Relaxed structures from a DFT study of these cases:
- an O vacancy near the interface of amorphous Al2O3 on amorphous InGa3Zn2O8
- an O vacancy with added 2 H near the interface of amorphous Al2O3 on amorphous InGa3Zn2O8

They can include metastable forms and reference structures, such as a clean host or a free molecule. Learned potentials proposed many of the starting structures, and made any amorphous part.

A periodic cell (Al52Ga30H2In10O157Zn20), relaxed in r2SCAN:
271
Lattice="11 0 0 0 11 0 0 0 25.3497" pbc="T T T"
O 7.864 9.373 0.229
Ga 8.356 3.915 0.259
O 0.275 9.898 0.285
In 2.507 3.902 0.453
Zn 7.566 0.329 0.737
Zn 3.597 0.676 0.7
O 5.6 7.19 0.74
Ga 9.579 9.083 0.937
Ga 5.535 5.236 0.982
Ga 3.424 7.341 1.025
O 5.791 3.195 1.227
O 3.676 5.468 1.173
O 8.935 5.469 1.189
O 1.503 7.724 1.207
In 10.973 6.185 1.271
O 8.963 2.828 1.64
O 2.989 2.29 1.689
Zn 10.912 2.859 1.722
O 3.293 10.085 1.723
O 0.345 0.977 1.772
Zn 1.437 9.712 1.904
O 8.975 10.549 2.141
O 6.271 0.359 2.199
O 0.782 4.455 2.34
O 9.857 7.793 2.334
Ga 6.039 2.102 2.645
O 5.999 5.515 2.82
Zn 8.295 6.397 2.819
O 3.916 7.814 2.801
O 7.248 7.999 3.117
Ga 10.272 0.371 3.177
Zn 8.691 3.677 3.317
Ga 5.61 7.293 3.353
Ga 2.832 2.024 3.474
Ga 3.846 9.85 3.451
In 7.281 10.015 3.488
O 0.378 9.832 3.6
O 4.651 2.553 3.891
Zn 4.779 4.586 3.941
O 0.953 6.718 3.874
O 7.269 2.458 3.979
Ga 10.715 8.074 3.957
O 2.871 0.346 4.114
Ga 1.269 4.813 4.092
O 10.005 1.874 4.272
O 8.707 5.235 4.358
Zn 2.789 7.142 4.376
O 5.412 9.768 4.401
O 1.756 2.949 4.594
O 3.106 5.213 4.705
O 8.677 10.695 4.917
O 2.948 8.93 5.056
Zn 1.606 10.377 5.123
Ga 8.318 1.53 5.238
O 5.133 7.235 5.181
Ga 5.506 2.463 5.591
O 10.007 7.992 5.614
O 5.907 4.28 5.656
O 0.521 4.702 5.836
Zn 10.727 2.894 5.856
Ga 4.619 8.874 5.996
O 6.665 1.151 6.148
In 7.814 4.976 6.292
Zn 4.8 5.875 6.434
O 8.789 2.857 6.527
In 2.444 3.873 6.557
Zn 10.748 6.345 6.575
In 9.127 9.572 6.684
O 0.547 10.31 6.665
O 4.062 2.462 6.762
O 4.542 10.463 7.009
O 7.083 9.174 7.189
O 0.964 2.445 7.427
O 1.389 7.07 7.37
Ga 6.316 10.819 7.437
O 9.213 5.777 7.534
O 6.306 6.073 7.67
Ga 0.903 8.753 7.713
Zn 1.512 0.568 7.786
O 3.642 5.115 7.781
O 4.208 8.068 7.831
O 8.88 0.221 8.081
O 10.165 8.787 8.398
Ga 4.47 1.945 8.476
In 8.053 2.181 8.512
O 6.135 1.181 8.737
Zn 2.858 6.733 8.703
Ga 3.87 9.822 8.704
In 6.184 7.87 8.785
O 3.167 0.769 8.909
O 7.133 4.005 8.918
Ga 5.459 4.863 8.943
O 2.026 9.588 8.862
Ga 0.342 2.722 9.184
Zn 8.842 5.033 9.248
O 9.647 3.213 9.578
O 5.516 9.753 9.629
O 0.28 0.868 9.674
O 4.516 3.335 9.684
O 1.544 3.967 9.79
Ga 9.552 7.912 9.846
Ga 9.617 10.958 9.804
O 4.902 6.287 10.046
O 7.786 7.499 10.016
Zn 1.942 0.078 10.387
O 8.247 1.032 10.521
O 10.005 6.228 10.462
O 1.966 7.009 10.529
Zn 6.336 0.27 10.661
Ga 3.038 3.373 10.753
O 9.869 9.464 10.947
In 0.775 5.393 11.24
O 3.036 9.82 11.306
O 2.478 1.775 11.474
Zn 8.141 6.351 11.585
In 9.11 2.577 11.813
Ga 4.462 6.182 11.829
Ga 2.237 8.29 11.839
O 8.026 4.452 11.993
O 3.144 4.776 11.975
O 5.417 1.038 12.157
O 10.92 3.584 12.163
Zn 3.816 0.137 12.537
O 6.173 6.409 12.614
O 10.45 1.008 12.771
Ga 1.173 1.536 12.788
Ga 9.892 9.088 12.784
O 3.589 7.47 12.894
O 8.547 7.778 12.933
O 0.686 8.355 12.994
O 5.381 3.752 13.104
O 8.049 1.46 13.334
Al 6.897 4.729 13.32
O 0.61 5.691 13.342
Ga 6.304 2.116 13.447
O 2.102 0.085 13.512
Ga 6.802 8.05 13.608
Zn 3.558 3.87 13.69
O 6.525 9.832 13.746
Al 0.226 4.08 13.903
O 1.598 2.878 13.967
H 7.33 3.399 14.27
Al 0.702 7.116 14.303
O 9.732 9.963 14.383
Ga 9.435 0.845 14.462
H 9.694 4.012 14.58
O 7.395 5.758 14.749
Al 3.754 7.497 14.727
O 4.162 5.685 15.001
O 5.581 1.432 15.091
O 5.683 7.616 15.121
O 3.375 9.266 15.097
Al 2.043 10.471 15.135
Al 6.502 10.832 15.179
O 2.11 6.864 15.277
O 10.319 7.296 15.352
O 3.295 3.437 15.645
O 10.594 1.964 15.696
Al 5.786 5.839 15.735
Al 8.72 6.531 15.707
Al 1.566 2.535 15.816
O 0.854 4.307 15.809
O 8.099 0.289 15.889
Al 2.571 5.19 15.886
Al 9.948 9.016 15.929
O 0.688 9.682 16.033
O 2.325 0.953 16.055
O 8.247 8.256 16.051
Al 4.835 2.691 16.184
Al 9.867 3.519 16.374
O 5.848 4.143 16.477
O 5.76 9.86 16.47
Al 6.59 8.272 16.743
Al 4.113 9.351 16.721
O 9.03 5.13 16.773
O 8.185 2.813 16.923
O 4.186 7.663 17.134
O 6.765 6.407 17.175
Al 7.41 4.367 17.304
Al 8.045 1.149 17.435
O 2.645 5.335 17.633
O 2.957 10.19 17.64
O 4.402 1.935 17.679
O 1.621 2.586 17.776
Al 1.199 9.628 17.764
Al 2.773 1.018 17.924
O 10.274 9.117 18.117
O 10.389 3.46 18.179
Al 2.964 7.003 18.197
O 1.485 7.959 18.231
O 6.634 0.614 18.349
Al 1.304 4.345 18.385
O 9.466 0.803 18.454
O 6.946 8.57 18.462
O 1 0.226 18.589
Al 0.015 1.809 18.566
O 0.194 5.712 18.578
Al 7.336 6.849 18.903
Al 10.843 7.429 18.944
O 7.628 4.752 19.03
Al 9.546 5.038 18.98
O 9.084 6.848 19.039
Al 5.235 1.554 19.226
Al 6.474 10.075 19.401
Al 9.549 10.248 19.353
O 3.486 0.933 19.684
O 4.829 9.353 19.686
O 3.543 6.801 19.828
O 6.06 2.916 20.142
O 1.97 4.253 20.104
O 6.058 6.431 20.065
O 8.058 10.086 20.247
O 0.564 1.909 20.267
Al 1.092 0.153 20.486
Al 6.239 4.699 20.525
O 5.809 0.47 20.643
O 2.198 9.737 20.599
O 9.876 4.695 20.693
O 0.284 7.482 20.669
Al 5.01 7.826 20.663
Al 3.876 10.47 20.699
O 10.54 10.333 20.778
Al 3.03 5.498 20.869
Al 1.391 3.032 21.283
O 4.462 4.599 21.406
Al 6.661 1.825 21.502
Al 1.823 8.152 21.548
Al 0.13 5.833 21.559
O 6.367 8.55 21.631
O 3.687 8.209 21.909
Al 7.702 9.567 21.911
O 8.34 2.349 21.997
O 7.273 4.887 22.034
O 1.883 6.253 21.968
Al 8.958 4.218 22.173
O 1.109 0.41 22.281
O 2.775 2.455 22.278
O 0.488 3.981 22.424
O 4.008 10.935 22.503
Al 10.72 10.184 22.603
Al 4.219 3.399 22.691
O 9.194 9.06 22.732
O 9.851 6.043 22.771
O 7.191 0.097 22.869
O 5.711 2.465 22.865
O 0.907 8.832 23.045
Al 2.575 0.826 23.068
O 5.073 6.384 23.437
Al 8.524 1.354 23.483
Al 6.65 5.768 23.458
Al 4.288 7.907 23.51
Al 9.318 7.477 23.568
Al 5.464 10.807 23.554
O 10.034 0.482 23.883
O 9.314 3.788 23.971
Al 0.081 3.971 24.104
O 7.651 7.111 24.064
O 5.458 9.143 24.163
O 4.102 3.494 24.449
O 2.151 0.56 24.719
O 2.955 8.014 24.656
Al 5.762 2.605 24.794
O 6.689 4.582 24.842
Al 1.127 8.387 24.796
O 5.168 0.874 24.922
O 7.585 1.915 24.887
O 0.964 5.175 25.02
O 10.34 7.7 25.001
O 0.55 2.6 25.111
Al 6.65 8.197 25.091
Al 0.441 0.755 25.253

A periodic cell (Al52Ga30H2In10O157Zn20, charge +1, net moment 1 μB), relaxed in r2SCAN:
271
Lattice="11 0 0 0 11 0 0 0 25.3497" pbc="T T T"
Ga 8.358 3.92 0.242
O 7.868 9.386 0.22
O 0.279 9.908 0.283
In 2.51 3.91 0.445
Zn 7.561 0.336 0.742
Zn 3.597 0.687 0.701
O 5.593 7.186 0.697
Ga 9.583 9.099 0.932
Ga 5.536 5.23 0.971
Ga 3.444 7.348 1.003
O 5.793 3.199 1.216
O 3.68 5.473 1.165
O 8.946 5.479 1.153
O 1.52 7.733 1.196
In 10.986 6.199 1.269
O 8.976 2.833 1.613
O 2.99 2.3 1.683
Zn 10.922 2.872 1.703
O 3.299 10.092 1.716
O 0.357 0.992 1.765
Zn 1.445 9.711 1.898
O 8.976 10.564 2.143
O 6.264 0.365 2.204
O 0.791 4.463 2.327
O 9.86 7.808 2.328
Ga 6.032 2.111 2.641
O 6.009 5.517 2.803
Zn 8.296 6.422 2.761
O 3.938 7.823 2.781
O 7.247 8.019 3.077
Ga 10.279 0.397 3.162
Zn 8.701 3.696 3.279
Ga 5.624 7.291 3.342
Ga 3.87 9.868 3.436
Ga 2.82 2.035 3.466
In 7.29 10.026 3.492
O 0.373 9.847 3.586
O 7.276 2.491 3.949
O 4.64 2.567 3.882
Zn 4.77 4.6 3.921
O 0.939 6.726 3.856
Ga 10.706 8.088 3.957
O 2.894 0.358 4.113
Ga 1.259 4.822 4.08
O 10 1.893 4.265
O 8.729 5.27 4.304
Zn 2.784 7.147 4.314
O 5.421 9.785 4.415
O 1.746 2.957 4.598
O 3.097 5.228 4.695
O 8.66 10.722 4.947
O 2.953 8.919 5.031
Zn 1.61 10.358 5.074
Ga 8.304 1.567 5.212
O 5.175 7.231 5.168
Ga 5.453 2.478 5.592
O 5.888 4.281 5.645
O 10.074 8.061 5.65
Zn 10.718 2.916 5.844
O 0.51 4.725 5.827
Ga 4.618 8.862 5.969
O 6.647 1.195 6.139
In 7.821 5.017 6.202
Zn 4.821 5.882 6.429
O 8.764 2.9 6.513
In 2.433 3.92 6.547
Zn 10.76 6.371 6.576
In 9.126 9.623 6.713
O 0.658 10.375 6.695
O 4.005 2.433 6.768
O 4.518 10.455 7.01
O 7.091 9.198 7.206
O 0.94 2.483 7.446
O 1.374 7.068 7.442
Ga 6.297 10.838 7.371
O 9.194 5.816 7.496
Zn 1.713 0.7 7.57
O 6.344 6.024 7.667
Ga 0.933 8.79 7.696
O 3.671 5.103 7.787
O 4.247 8.04 7.773
O 8.84 0.269 8.173
O 10.201 8.869 8.405
Ga 4.443 1.93 8.484
In 8.008 2.231 8.477
O 6.11 1.153 8.73
Zn 2.897 6.747 8.675
Ga 3.88 9.765 8.693
In 6.214 7.844 8.755
O 3.131 0.738 8.905
Ga 5.438 4.846 8.944
O 2.075 9.433 8.948
O 7.105 4 9.11
Ga 0.318 2.703 9.205
Zn 8.793 5.085 9.183
O 9.617 3.252 9.583
O 4.49 3.3 9.71
O 5.471 9.671 9.683
O 1.544 3.94 9.834
Ga 9.584 7.966 9.82
Ga 9.537 0.015 9.903
O 0.183 0.931 9.887
O 4.908 6.316 9.993
O 7.834 7.479 9.988
Zn 1.824 10.98 10.28
O 10.072 6.284 10.461
Zn 6.288 0.212 10.582
O 8.153 1.058 10.693
O 2.235 6.889 10.703
Ga 3.018 3.3 10.788
O 9.823 9.482 11.005
In 0.791 5.38 11.229
O 2.943 9.832 11.332
O 2.414 1.723 11.525
Zn 8.293 6.408 11.563
In 9.078 2.695 11.731
Ga 4.226 6.331 11.691
Ga 2.184 8.327 11.921
O 3.292 4.674 12.031
O 5.273 0.993 12.065
O 8.043 4.549 12.083
O 10.929 3.551 12.153
Zn 3.588 0.203 12.498
O 6.026 6.527 12.561
Ga 1.014 1.534 12.765
Ga 9.844 9.073 12.833
O 10.22 1.108 12.917
O 3.526 7.511 12.986
O 8.475 7.779 12.99
O 0.616 8.306 13.006
Al 6.777 5.013 13.164
O 0.631 5.644 13.345
Ga 6.038 1.939 13.369
O 5.619 3.721 13.443
O 1.888 0.043 13.524
Ga 6.706 8.133 13.555
O 7.919 2.059 13.673
Zn 3.691 4.03 13.771
O 6.56 9.936 13.753
Al 0.22 4.041 13.9
O 1.49 2.791 14.014
H 7.978 2.765 14.339
Al 0.688 7.073 14.309
O 9.736 9.927 14.46
H 9.682 3.909 14.584
Ga 9.557 0.79 14.659
O 7.368 5.614 14.735
Al 3.733 7.5 14.809
O 4.146 5.675 15.031
O 5.53 1.392 15.104
O 5.715 7.596 15.11
O 3.377 9.288 15.119
Al 2.017 10.458 15.152
O 2.079 6.84 15.309
O 10.304 7.245 15.346
Al 6.483 10.821 15.254
O 3.27 3.428 15.621
Al 5.781 5.793 15.74
Al 8.693 6.499 15.669
O 10.611 1.91 15.844
Al 1.553 2.493 15.83
O 0.801 4.28 15.832
O 8.091 0.331 15.884
Al 2.514 5.171 15.912
Al 9.972 8.942 16.005
O 2.345 0.93 16.068
O 8.249 8.216 16.062
O 0.696 9.644 16.063
Al 4.799 2.68 16.208
Al 9.924 3.543 16.425
O 5.849 4.099 16.483
O 5.762 9.816 16.496
O 9.029 5.122 16.742
Al 6.603 8.23 16.752
Al 4.104 9.346 16.755
O 8.192 2.813 16.87
O 4.134 7.628 17.065
O 6.761 6.365 17.165
Al 7.419 4.361 17.307
Al 8.04 1.168 17.465
O 2.637 5.305 17.646
O 4.385 1.92 17.695
O 2.952 10.172 17.676
O 1.617 2.579 17.783
Al 1.207 9.608 17.795
Al 2.762 0.999 17.951
O 10.257 9.093 18.1
O 10.371 3.449 18.218
Al 2.951 6.978 18.198
O 1.474 7.933 18.244
O 6.622 0.597 18.332
Al 1.312 4.324 18.432
O 9.459 0.796 18.457
O 6.939 8.527 18.469
O 0.987 0.215 18.587
Al 0.008 1.795 18.569
O 0.193 5.686 18.59
Al 7.341 6.813 18.921
O 7.647 4.728 19.027
Al 9.549 5.018 19.029
Al 10.841 7.398 18.968
O 9.086 6.825 19.055
Al 5.225 1.53 19.242
Al 6.466 10.04 19.419
Al 9.551 10.238 19.352
O 4.806 9.329 19.642
O 3.474 0.91 19.699
O 3.554 6.777 19.816
O 6.066 2.885 20.143
O 1.984 4.241 20.124
O 6.053 6.395 20.061
O 8.064 10.086 20.232
O 0.569 1.906 20.265
Al 1.092 0.149 20.491
Al 6.217 4.667 20.549
O 5.806 0.435 20.63
Al 5.011 7.808 20.643
O 2.177 9.718 20.58
O 9.884 4.678 20.726
O 0.278 7.46 20.686
Al 3.862 10.424 20.701
O 10.541 10.325 20.773
Al 3.041 5.491 20.884
Al 1.399 3.015 21.298
O 4.465 4.572 21.401
Al 6.669 1.78 21.51
Al 0.145 5.813 21.601
Al 1.815 8.148 21.555
O 6.377 8.567 21.557
O 3.693 8.234 21.881
Al 7.709 9.571 21.901
O 8.343 2.342 21.983
O 7.268 4.877 22.034
O 1.903 6.263 21.976
Al 8.939 4.195 22.178
O 1.112 0.405 22.277
O 2.783 2.436 22.278
O 0.53 3.998 22.433
O 4.008 10.921 22.495
Al 10.717 10.185 22.606
Al 4.224 3.377 22.692
O 9.194 9.059 22.726
O 7.191 0.111 22.84
O 9.86 6.031 22.801
O 5.711 2.441 22.857
O 0.907 8.835 23.042
Al 2.58 0.812 23.068
Al 6.647 5.776 23.45
O 5.074 6.395 23.367
Al 8.54 1.373 23.486
Al 4.292 7.918 23.489
Al 5.465 10.816 23.546
Al 9.322 7.478 23.573
O 10.04 0.484 23.877
O 9.321 3.749 23.954
O 7.647 7.122 24.046
Al 0.085 3.978 24.104
O 5.478 9.144 24.126
O 4.111 3.496 24.444
O 2.963 8.024 24.637
O 2.157 0.552 24.717
Al 5.764 2.599 24.791
O 6.691 4.587 24.827
Al 1.133 8.396 24.794
O 5.168 0.871 24.919
O 7.58 1.913 24.88
O 0.965 5.184 25.016
O 10.345 7.714 25.001
O 0.566 2.603 25.097
Al 6.657 8.209 25.081
Al 0.45 0.761 25.25

A periodic cell (Al52Ga30H2In10O157Zn20, charge +1, net moment 1 μB), relaxed in r2SCAN:
271
Lattice="11 0 0 0 11 0 0 0 25.3497" pbc="T T T"
Ga 8.364 3.919 0.242
O 7.876 9.39 0.218
O 0.288 9.913 0.288
In 2.514 3.91 0.452
Zn 7.582 0.345 0.735
Zn 3.611 0.679 0.701
O 5.595 7.191 0.69
Ga 9.591 9.101 0.933
Ga 5.541 5.234 0.969
Ga 3.453 7.351 1.004
O 8.956 5.479 1.145
O 5.799 3.2 1.214
O 3.686 5.475 1.166
O 1.528 7.736 1.196
In 10.993 6.202 1.262
O 8.976 2.83 1.615
O 2.997 2.292 1.679
Zn 10.92 2.871 1.709
O 3.3 10.089 1.72
O 0.364 0.992 1.779
Zn 1.445 9.711 1.912
O 8.986 10.566 2.136
O 6.268 0.359 2.183
O 0.798 4.464 2.314
O 9.865 7.807 2.327
Ga 6.03 2.101 2.631
O 6.012 5.514 2.8
Zn 8.302 6.41 2.758
O 3.945 7.819 2.783
O 7.254 8.009 3.071
Ga 10.283 0.388 3.174
Zn 8.693 3.674 3.29
Ga 5.63 7.286 3.35
Ga 3.863 9.861 3.443
Ga 2.813 2.015 3.459
In 7.289 10.02 3.469
O 0.374 9.838 3.604
O 4.636 2.551 3.87
Zn 4.766 4.585 3.903
O 0.941 6.726 3.852
O 7.268 2.467 3.952
Ga 10.702 8.08 3.963
O 2.873 0.342 4.121
Ga 1.259 4.821 4.068
O 9.989 1.886 4.271
O 8.726 5.256 4.302
Zn 2.787 7.142 4.305
O 5.425 9.773 4.4
O 1.74 2.954 4.576
O 3.099 5.223 4.678
O 8.661 10.7 4.927
O 2.963 8.906 5.038
Zn 1.612 10.332 5.112
Ga 8.297 1.541 5.221
O 5.192 7.219 5.176
Ga 5.463 2.458 5.573
O 5.888 4.266 5.629
O 10.046 8.022 5.65
Zn 10.695 2.925 5.837
O 0.504 4.72 5.812
Ga 4.64 8.855 5.967
O 6.641 1.165 6.13
In 7.812 5 6.198
Zn 4.821 5.851 6.417
O 8.743 2.892 6.513
In 2.431 3.887 6.515
Zn 10.723 6.335 6.579
O 4.009 2.425 6.737
In 9.089 9.579 6.691
O 0.597 10.326 6.702
O 4.527 10.444 7.002
O 7.055 9.156 7.189
O 0.931 2.482 7.419
Ga 6.31 10.823 7.391
O 9.164 5.785 7.51
O 1.289 7.057 7.5
Zn 1.592 0.662 7.629
O 6.319 5.988 7.686
O 3.643 5.086 7.757
O 4.224 8.031 7.768
Ga 0.852 8.775 7.761
O 8.768 0.254 8.095
Ga 4.407 1.909 8.451
In 7.99 2.236 8.483
O 10.114 8.901 8.479
Zn 2.877 6.73 8.595
O 6.085 1.165 8.719
Ga 3.854 9.763 8.669
In 6.185 7.825 8.76
O 3.099 0.717 8.877
Ga 5.427 4.815 8.965
O 2.049 9.416 8.96
Ga 0.314 2.71 9.174
O 7.098 3.993 9.187
Zn 8.762 5.11 9.236
O 9.618 3.242 9.567
O 0.182 0.886 9.746
O 4.445 3.279 9.68
O 5.456 9.678 9.655
O 1.527 3.943 9.835
Ga 9.537 10.944 9.793
Ga 9.517 7.944 9.906
O 4.87 6.293 9.987
O 7.768 7.443 10.04
Zn 1.822 10.979 10.291
O 10.017 6.259 10.457
Zn 6.27 0.225 10.559
O 8.166 1.01 10.611
Ga 2.993 3.28 10.789
O 2.211 6.882 10.75
O 9.822 9.492 11.019
In 0.702 5.359 11.22
O 2.948 9.828 11.336
O 2.374 1.697 11.5
Ga 3.981 6.35 11.571
In 9.114 2.616 11.671
Zn 8.003 6.38 11.684
O 3.317 4.627 12.044
Ga 2.145 8.367 11.967
O 5.268 1.009 12.055
O 10.955 3.509 12.155
O 8.189 4.525 12.157
O 6.05 6.869 12.449
Zn 3.587 0.22 12.493
Ga 0.996 1.529 12.775
O 10.201 1.069 12.873
Ga 9.852 9.16 12.861
O 3.482 7.489 12.993
O 8.496 7.863 13.01
O 0.602 8.341 13.047
H 5.99 6.183 13.127
O 0.6 5.655 13.334
Ga 6.112 1.846 13.394
O 1.892 0.038 13.517
O 5.786 3.686 13.555
Ga 6.792 8.324 13.601
O 7.948 2.275 13.684
Al 7.528 4.099 13.696
Zn 3.902 4.089 13.761
O 6.583 10.102 13.802
Al 0.227 4.044 13.896
O 1.458 2.768 14.028
Al 0.684 7.073 14.317
O 9.715 10.02 14.486
Ga 9.441 0.924 14.62
H 9.65 4.001 14.572
O 7.476 5.545 14.757
Al 3.74 7.506 14.81
O 4.203 5.701 15.01
O 5.512 1.397 15.139
O 5.796 7.601 15.081
O 3.392 9.295 15.114
Al 2.025 10.471 15.15
O 2.094 6.821 15.293
O 10.323 7.28 15.378
Al 6.473 10.883 15.354
O 3.289 3.453 15.581
Al 5.852 5.785 15.685
Al 8.732 6.528 15.736
O 10.57 1.965 15.82
Al 1.547 2.505 15.82
O 0.801 4.295 15.82
O 8.077 0.4 15.922
Al 2.533 5.161 15.888
Al 9.983 9 15.993
O 2.343 0.946 16.065
O 8.264 8.252 16.073
O 0.714 9.656 16.062
Al 4.805 2.708 16.205
Al 9.924 3.56 16.466
O 5.871 4.119 16.488
O 5.763 9.805 16.523
O 9.066 5.148 16.812
Al 6.617 8.231 16.765
Al 4.102 9.348 16.76
O 8.203 2.86 16.953
O 4.141 7.625 17.033
O 6.802 6.372 17.148
Al 7.419 4.399 17.351
Al 8.051 1.209 17.509
O 2.648 5.305 17.625
O 4.389 1.951 17.695
O 2.959 10.19 17.671
O 1.627 2.591 17.773
Al 1.214 9.626 17.795
Al 2.771 1.019 17.945
O 10.278 9.122 18.11
O 10.409 3.471 18.243
Al 2.958 6.977 18.178
O 1.494 7.952 18.237
O 6.624 0.606 18.338
Al 1.322 4.338 18.429
O 9.476 0.825 18.48
O 6.943 8.527 18.483
O 1.001 0.232 18.593
Al 0.029 1.812 18.588
O 0.22 5.714 18.599
Al 7.359 6.826 18.948
Al 9.573 5.051 19.025
Al 10.862 7.426 18.97
O 7.651 4.776 19.063
O 9.106 6.856 19.059
Al 5.23 1.547 19.242
Al 6.471 10.044 19.436
Al 9.569 10.26 19.36
O 4.802 9.345 19.631
O 3.482 0.929 19.694
O 3.562 6.786 19.798
O 6.081 2.9 20.14
O 2.001 4.249 20.119
O 6.055 6.414 20.074
O 8.077 10.111 20.23
O 0.589 1.917 20.277
Al 1.106 0.161 20.501
O 5.806 0.449 20.633
Al 6.226 4.683 20.558
Al 5.01 7.826 20.635
O 2.191 9.734 20.585
O 9.897 4.701 20.723
O 0.29 7.483 20.69
Al 3.874 10.448 20.698
O 10.554 10.341 20.783
Al 3.053 5.505 20.875
Al 1.417 3.032 21.302
O 4.474 4.585 21.4
Al 6.678 1.792 21.511
O 6.382 8.608 21.529
Al 0.154 5.83 21.6
Al 1.825 8.163 21.557
O 3.702 8.234 21.879
Al 7.724 9.592 21.9
O 8.355 2.356 21.977
O 7.281 4.889 22.039
O 1.913 6.273 21.968
Al 8.954 4.211 22.175
O 1.124 0.415 22.287
O 2.795 2.447 22.283
O 0.537 4.009 22.433
O 4.015 10.93 22.494
Al 10.729 10.197 22.614
Al 4.233 3.394 22.695
O 9.203 9.069 22.727
O 7.202 0.128 22.837
O 9.868 6.041 22.802
O 5.721 2.458 22.856
O 0.918 8.845 23.046
Al 2.592 0.823 23.075
O 5.086 6.402 23.363
Al 8.556 1.395 23.485
Al 6.658 5.782 23.455
Al 4.299 7.921 23.488
Al 5.475 10.823 23.54
Al 9.33 7.488 23.573
O 10.048 0.494 23.882
O 9.331 3.749 23.952
O 7.655 7.132 24.043
Al 0.095 3.98 24.105
O 5.489 9.149 24.117
O 4.119 3.507 24.447
O 2.972 8.029 24.637
O 2.166 0.557 24.722
Al 5.769 2.606 24.79
O 6.7 4.594 24.83
Al 1.143 8.405 24.798
O 5.173 0.878 24.91
O 7.588 1.925 24.878
O 0.976 5.188 25.011
O 10.354 7.721 25.001
O 0.571 2.607 25.104
Al 6.663 8.215 25.08
Al 0.461 0.765 25.26
